Relaxed structures from a DFT study of an O vacancy near the interface of amorphous HfO2 on amorphous InGaZnO4

They can include metastable forms and reference structures, such as a clean host or a free molecule. Learned potentials proposed many of the starting structures, and made any amorphous part.

A periodic cell (Ga40Hf80In40O319Zn40, charge +2), relaxed in HSE06:
519
Lattice="11 11 0 -11 11 0 0 0 26.3517" pbc="T T T"
O -4.927 8.413 0.115
O 6.061 8.504 0.082
O -3.074 12.117 0.065
O 7.943 12.094 0.056
In -9.265 9.315 0.254
In 1.707 9.377 0.289
O 4.381 5.895 0.444
O 4.388 16.703 0.448
O -5.781 11.079 0.486
O 5.167 11.211 0.546
Ga 0.825 4.354 0.723
O -7.538 8.292 0.663
O 3.441 8.381 0.692
Ga 0.807 15.355 0.742
O -0.658 16.61 0.842
In -1.388 2.105 0.942
O -0.648 5.612 0.874
Zn -5.774 13.003 1.027
In -1.398 13.108 0.987
Zn 5.246 13.129 1.089
O 0.22 18.961 1.109
O 0.17 8.007 1.167
Zn 7.008 7.553 1.526
O -3.356 9.814 1.528
O 7.687 9.815 1.484
Zn -4.044 7.456 1.583
O -3.786 16.481 1.553
O -3.818 5.402 1.701
In 4.867 9.644 1.83
O 1.834 5.439 1.927
In -6.138 9.578 1.852
In -1.312 9.577 1.903
O -10.228 10.284 1.865
O 0.755 10.339 1.895
In -9.103 12.03 1.94
In -1.272 20.57 1.872
O 0.785 2.86 1.997
In 1.906 12.101 1.97
O 0.694 13.852 2
O 1.829 16.377 1.994
Zn -3.722 11.613 2.112
Zn 7.297 11.629 2.057
Ga -2.004 5.492 2.225
In 3.613 6.707 2.227
O -7.355 13.144 2.221
Ga -2.013 16.532 2.225
In 3.628 17.628 2.155
O -2.25 7.442 2.32
O 3.65 13.239 2.27
O -2.202 18.481 2.285
Ga 0.635 6.799 2.495
O -4.412 13.418 2.454
O 6.63 13.44 2.458
Ga 0.672 17.801 2.481
O -1.754 3.648 2.645
O 9.303 11.813 2.64
Zn -4.837 15.264 2.636
O 5.397 7.804 2.708
O -1.733 11.832 2.659
O -1.811 14.685 2.654
Zn 2.916 3.81 2.782
O -5.66 7.742 2.77
O -7.772 10.45 2.843
O 3.235 10.512 2.851
Zn 2.987 14.87 2.967
Zn 6.207 15.242 2.995
O 1.963 7.877 3.135
O 2.023 18.831 3.132
O 4.521 4.912 3.325
O -5.141 10.844 3.438
O 5.881 10.873 3.406
O 4.532 15.998 3.55
O -0.557 5.927 3.626
Ga -9.332 9.621 3.596
Ga 1.657 9.684 3.561
O -0.526 16.946 3.608
Zn -6.74 11.959 3.736
Zn 4.288 11.998 3.748
In 0.111 3.861 3.805
In 0.088 14.877 3.809
O -0.747 9.31 3.95
Zn -2.912 13.516 3.917
Zn 8.175 13.472 3.921
O -0.638 20.281 3.92
O -9.76 11.616 4.098
O 1.22 11.676 4.091
O -3.286 16.958 4.415
O 2.023 4.078 4.494
In -1.963 7.617 4.497
In -1.851 18.61 4.49
O -3.394 5.95 4.574
In 5.88 7.201 4.622
In -0.823 11.409 4.585
In 10.215 11.353 4.59
O 1.982 15.058 4.615
In -5.256 7.095 4.705
O 3.761 6.906 4.811
Ga -4.197 10.355 4.912
Ga 6.86 10.397 4.858
O -3.807 8.604 5.008
O 7.326 8.665 4.958
O -0.828 2.607 5.141
O 6.775 14.256 5.12
O 3.678 17.893 5.104
O -2.848 11.65 5.229
O 8.199 11.683 5.224
O -0.854 13.667 5.166
O -4.212 14.209 5.224
In 3.738 4.874 5.354
O 2.098 9.504 5.402
O -7.233 12.697 5.432
O 3.759 12.788 5.429
O -8.891 9.476 5.457
In 3.547 15.897 5.662
Ga -3.698 15.839 5.837
Ga -3.795 4.805 5.971
Ga 3.065 8.067 6.019
In -8.957 11.629 6.09
In 2.029 11.678 6.068
O 5.697 5.702 6.181
Zn -5.584 13.157 6.193
Zn 5.448 13.164 6.162
Ga -7.953 8.122 6.259
O 6.003 11.132 6.33
O -5.418 5.594 6.406
O -1.088 7.522 6.394
O -0.015 10.804 6.438
O -4.991 11.098 6.428
O -1.055 18.516 6.416
O -0.013 21.744 6.487
Zn 0.406 8.832 6.585
O 4.76 8.58 6.655
Zn 0.393 19.811 6.742
Ga -0.413 3.006 6.891
O -6.259 8.6 6.89
Ga -0.424 14.09 6.918
O 0.065 4.747 7.145
Ga -3.235 11.985 7.085
Ga 7.762 11.969 7.093
O 1.828 7.418 7.186
O 3.349 4.447 7.314
O 0.155 15.791 7.265
O -2.614 15.885 7.303
O -2.695 4.892 7.439
Ga -1.239 6.045 7.422
Ga 4.904 10.201 7.502
Ga -1.191 17.061 7.485
O 1.819 18.509 7.454
O 0.974 1.931 7.553
Zn 5.708 7.099 7.551
Ga -6.104 10.259 7.638
O 0.999 12.989 7.559
Zn 1.755 5.563 7.7
Zn -5.375 7.068 7.714
O 3.195 10.878 7.71
O -1.811 13.139 7.739
O 3.167 15.5 7.707
O -1.804 2.159 7.793
O -7.841 10.851 7.778
O 6.519 13.21 7.817
O -4.53 13.171 7.885
O 8.505 10.537 7.962
O -2.494 10.585 8.017
Zn 1.657 16.749 8.244
In -0.564 11.407 8.392
In 10.388 11.364 8.424
O 7.255 7.311 8.626
O 0.67 9.582 8.649
O -3.816 7.447 8.746
Zn 2.298 13.808 8.675
O 0.671 20.6 8.863
In -3.192 3.45 9.045
Ga 4.249 4.595 8.951
O 4.523 6.529 8.958
O 5.857 10.411 9.03
In -3.258 14.473 8.975
Zn 1.982 2.316 9.089
O -0.713 6.573 9.138
In 7.654 9.208 9.25
Ga 2.384 10.171 9.227
O -5.259 10.605 9.238
O -0.52 17.634 9.186
O -6.434 6.562 9.267
In -3.379 9.348 9.332
Ga -8.601 10.134 9.321
Ga 4.289 15.642 9.336
Zn 5.642 12.384 9.529
O 4.063 13.751 9.497
Zn -5.435 12.625 9.598
O -7.186 13.843 9.552
O -4.96 15.537 9.607
O 2.381 5.513 9.662
Ga -0.097 8.259 9.66
O -1.503 15.036 9.811
O 3.654 9.032 9.912
O 6.138 15.561 9.957
Ga 0.003 19.285 9.977
Ga 3.217 7.222 10.125
O -7.308 9.081 10.081
O 2.514 16.572 10.171
O -8.89 11.64 10.308
In 6.259 6.542 10.377
O -1.594 8.902 10.435
O 1.966 11.477 10.368
O 10.062 11.638 10.41
O -0.821 11.877 10.396
O -1.771 3.997 10.485
In -4.642 6.631 10.52
O 7.316 12.989 10.523
O -1.669 19.747 10.505
O 1.58 14.14 10.6
Ga -1.325 16.684 10.572
Ga 3.27 18.287 10.554
Ga -1.385 5.76 10.655
O 1.391 7.845 10.679
O -3.552 13.092 10.718
O 1.076 3.012 10.808
O 6.538 8.73 11.035
Ga 1.635 4.719 11.118
Ga 4.971 9.819 11.098
Ga -5.978 10.108 11.117
In -0.37 13.874 11.055
O 1.458 18.904 11.054
O -4.384 9.025 11.182
O 4.872 11.657 11.191
O -6.079 12.062 11.404
In 3.245 12.904 11.379
O -2.897 17.127 11.379
O -2.806 6.461 11.526
O 4.42 6.75 11.57
Zn -10.394 11.472 11.57
In -7.855 13.158 11.571
O -0.04 16.053 11.731
O 0.07 5.474 11.811
Zn 0.663 11.203 11.774
In 8.503 11.704 11.762
Ga 1.889 15.685 11.762
O -6.348 6.791 11.94
In -2.331 11.856 11.99
Zn 6.595 14.014 11.995
O 3.141 4.211 12.094
O 3.604 14.958 12.1
In -0.726 3.415 12.252
Zn -4.763 13.441 12.258
In -2.544 8.408 12.36
In -2.596 19.15 12.356
Ga 1.16 8.037 12.478
O 4.363 9.439 12.813
O -6.711 9.649 12.75
O -0.424 12.688 12.793
O 0.924 20.958 12.804
Ga 3.67 5.742 12.899
O -1.76 10.167 12.912
Ga 4.59 16.208 12.932
Ga 1.078 19.108 12.947
O -0.648 1.482 12.957
O 1.256 9.763 12.977
O 8.654 10.072 12.995
O 7.079 12.466 13.122
O -0.665 18.381 13.077
O 2.036 6.602 13.175
O 2.387 12.212 13.157
O -8.762 12.321 13.202
O 6.269 15.429 13.221
O -3.9 12.064 13.348
O -4.963 14.989 13.344
Zn -3.565 16.389 13.318
O 1.968 17.392 13.333
O -0.447 7.694 13.432
Zn -5.627 8.278 13.483
O 7.016 7.24 13.571
Zn -8.185 10.448 13.645
O 1.148 14.904 13.591
O -3.859 7.662 13.741
Zn 5.385 8.124 13.663
O 0.828 3.848 13.833
O -1.663 4.7 13.817
Zn -3.295 5.842 13.796
Zn 3.047 10.42 13.768
Zn 10.283 10.38 13.842
Hf -0.102 16.567 13.844
O -1.896 15.614 13.947
Hf 0.241 5.798 14.144
Zn -0.433 9.72 14.158
Hf 1.058 13.104 14.378
Hf 0.943 1.998 14.591
O 4.339 5.678 14.558
O 4.311 16.357 14.736
O 1.533 19.35 14.861
Hf 6.737 12.089 15.005
O -6.373 7.998 15.294
Hf -4.176 11.902 15.269
Hf -5.604 15.094 15.291
Hf 2.939 17.89 15.308
O 0.222 11.022 15.412
O -10.832 11.077 15.405
O 4.969 13.196 15.367
O 4.65 8.055 15.464
O -5.947 13.117 15.468
Hf 5.765 15.094 15.521
O -0.803 2.498 15.649
O -8.203 10.641 15.558
O -0.548 13.588 15.567
O 7.495 13.833 15.648
O 1.659 6.074 15.713
O 2.814 10.551 15.685
O 8.23 10.993 15.67
O -3.716 5.408 15.806
O -0.869 5.995 15.842
O -2.663 10.724 15.785
O -0.594 16.841 15.766
O 5.477 10.701 15.89
Hf -1.932 4.219 16.043
O -5.554 10.587 15.967
O 2.284 13.257 16.033
O -3.045 13.385 15.962
Hf -1.898 15.123 15.979
O -4.006 16.067 15.966
O 2.229 2.281 16.08
O 2.013 16.383 16.235
Hf 3.583 6.541 16.355
Hf -1.354 11.979 16.527
Hf 1.314 20.65 16.623
O 3.962 4.516 16.734
Hf -7.051 11.851 16.732
Hf 9.636 11.851 16.658
Hf 3.964 11.984 16.711
Hf -5.233 8.741 16.798
Hf 5.79 8.936 16.859
Hf 1.292 9.904 16.906
O -3.476 7.939 17.013
O 7.519 8.003 16.951
O -0.255 8.33 17.084
O -0.272 19.149 17.144
O 2.412 18.894 17.2
O 2.436 8.124 17.291
O 0.111 4.248 17.386
Hf 0.461 6.431 17.355
O 5.485 15.293 17.437
Hf 0.589 17.326 17.426
O 0.044 15.198 17.493
Hf 2.075 3.562 17.642
Hf 1.954 14.568 17.588
O 4.933 7.23 17.822
O -2.334 15.736 17.837
O -2.481 4.574 17.926
O -5.92 7.205 17.924
O -0.382 10.735 17.893
Hf -3.88 16.992 17.889
O -0.409 21.538 17.86
O -8.482 10.685 18.017
Hf -4.119 5.971 18.106
O -5.246 12.261 18.053
O 5.663 12.299 18.072
Hf -1.98 8.74 18.194
O 2.543 10.848 18.155
Hf -1.916 19.744 18.198
O -1.612 1.921 18.336
O -1.632 12.958 18.294
O 3.485 13.408 18.34
O 2.145 5.544 18.399
O -7.511 13.239 18.357
O 8.044 10.466 18.529
O -5.862 9.689 18.577
O -2.996 10.422 18.586
O 5.173 9.676 18.665
O -5.02 15.734 18.769
O 2.203 16.261 18.758
O 1.1 2.389 18.979
O 1.078 13.394 19.03
Hf -7.416 8.356 19.057
Hf 3.506 8.422 19.133
Hf -0.857 3.709 19.192
O -2.778 7.132 19.232
Hf -5.705 13.956 19.215
Hf 5.289 14.177 19.184
Hf -0.945 14.704 19.232
O -2.796 18.157 19.205
O -0.326 6.118 19.258
O -0.354 17.046 19.282
O -4.978 5.181 19.741
O 1.513 8.065 19.686
Hf -1.321 11.428 19.691
Hf 9.719 11.394 19.734
O 1.641 18.823 19.736
Hf -4.673 11.104 19.755
Hf 6.292 11.233 19.755
Hf -8.459 11.861 19.78
Hf 2.535 12.066 19.824
O -1.039 9.145 19.983
O -1.016 20.047 19.993
O 6.885 13.401 20.16
O -4.11 13.344 20.253
Hf 1.538 6.061 20.364
O 3.742 6.864 20.352
O -6.43 12.188 20.447
O -2.362 15.675 20.365
O -2.176 4.625 20.474
O -7.987 9.885 20.517
O -10.359 11.14 20.529
O 4.545 12.306 20.457
Hf 1.397 16.822 20.477
O 3.116 9.902 20.604
O 0.601 11.241 20.63
O -6.713 7.499 20.67
O -1.264 13.2 20.743
O -1.145 2.202 20.764
O 0.566 4.247 20.752
O 4.225 14.832 20.813
Hf -1.683 6.528 20.91
O 8.109 11.156 20.939
O -6.6 14.818 20.861
O 0.332 15.172 20.933
Hf -1.721 17.535 20.882
O -2.884 11.121 20.967
Hf 0.797 20.13 21.073
Hf 0.698 9.233 21.158
O -4.978 9.808 21.438
O 5.972 9.89 21.474
O -8.634 13.045 21.491
O 2.277 13.106 21.585
Hf 4.741 16.675 21.617
Hf -3.373 3.523 21.681
O 0.168 7.111 21.715
Hf -3.381 14.552 21.707
O 0.135 18.051 21.773
Hf 0.493 2.486 21.881
Hf 4.465 5.631 21.9
O -2.973 7.764 21.877
O -2.978 18.791 21.851
Hf 0.347 13.332 21.955
O -4.53 16.274 22.09
O 2.585 16.955 22.061
O 2.365 5.8 22.198
O -4.408 5.181 22.287
Hf -6.791 9.187 22.26
Hf 4.148 9.434 22.388
Hf -3.052 9.699 22.384
Hf 7.939 9.742 22.381
Hf -6.786 13.267 22.392
Hf 4.175 13.409 22.389
O 2.096 8.73 22.628
O -0.876 9.565 22.617
O 2.115 19.703 22.602
O -0.886 20.595 22.556
O -2.002 5.577 22.834
O -2.129 16.474 22.757
O -6.886 11.178 22.851
O 4.047 11.34 22.946
O 6.225 13.446 22.884
O -4.745 13.502 22.949
O 4.957 7.475 22.953
O -5.871 7.373 23.085
O -2.211 2.876 23.223
O -2.105 13.811 23.153
O 4.206 15.325 23.245
O 4.102 4.224 23.342
O 0.59 0.902 23.432
Hf 1.485 7.017 23.516
O 0.591 11.857 23.504
Hf -3.761 17.718 23.474
Hf 1.558 17.989 23.49
O 0.463 3.487 23.592
Hf -3.719 6.705 23.563
O 0.473 14.448 23.617
O -2.462 11.097 24.014
O 8.524 11.089 24.012
O -3.735 8.767 24.114
O 7.205 8.753 24.063
O -7.735 13.013 24.321
Hf -1.293 15.422 24.316
Hf -1.305 4.434 24.366
Hf -0.581 10.439 24.438
Hf 10.442 10.45 24.352
O 3.295 13.209 24.401
O -6.999 9.237 24.485
Hf -3.508 12.912 24.486
Hf 7.382 13.001 24.545
O 0.081 6.065 24.641
O 3.966 9.391 24.567
O 6.144 11.348 24.627
O -4.858 11.363 24.609
O 0.079 17.044 24.559
O 2.942 6.455 24.743
O 2.957 17.357 24.747
O 5.838 5.951 24.802
O -5.083 5.867 24.903
O 0.614 8.678 24.947
Hf -6.856 11.201 24.901
O 0.64 19.643 24.887
Hf 1.229 2.05 25.007
Hf 4.158 11.363 25.007
Hf 1.197 13.088 25.058
O -2.492 17.392 25.125
O -2.488 6.373 25.227
Hf 3.954 15.355 25.212
Hf 3.942 4.478 25.316
Hf -6.384 7.418 25.317
Hf 4.577 7.539 25.335
O -2.87 14.667 25.372
O -2.814 3.654 25.521
Hf -3.729 10.035 25.808
Hf 7.341 10.047 25.753
O 5.528 14.118 25.8
Hf -0.847 18.288 25.84
O -1.675 20.248 25.847
O -0.15 0.778 25.927
Hf -0.867 7.303 25.904
O -1.708 9.272 25.919
O -0.289 3.312 25.952
O 2.234 3.712 26.035
O -0.181 11.784 25.97
O -5.579 14.283 25.972
O -0.346 14.317 25.957
O 2.193 14.733 26.045
O -8.59 11.347 26.144
Zn -4.19 15.845 26.125
O 2.384 11.447 26.185
Zn -4.216 4.779 26.268
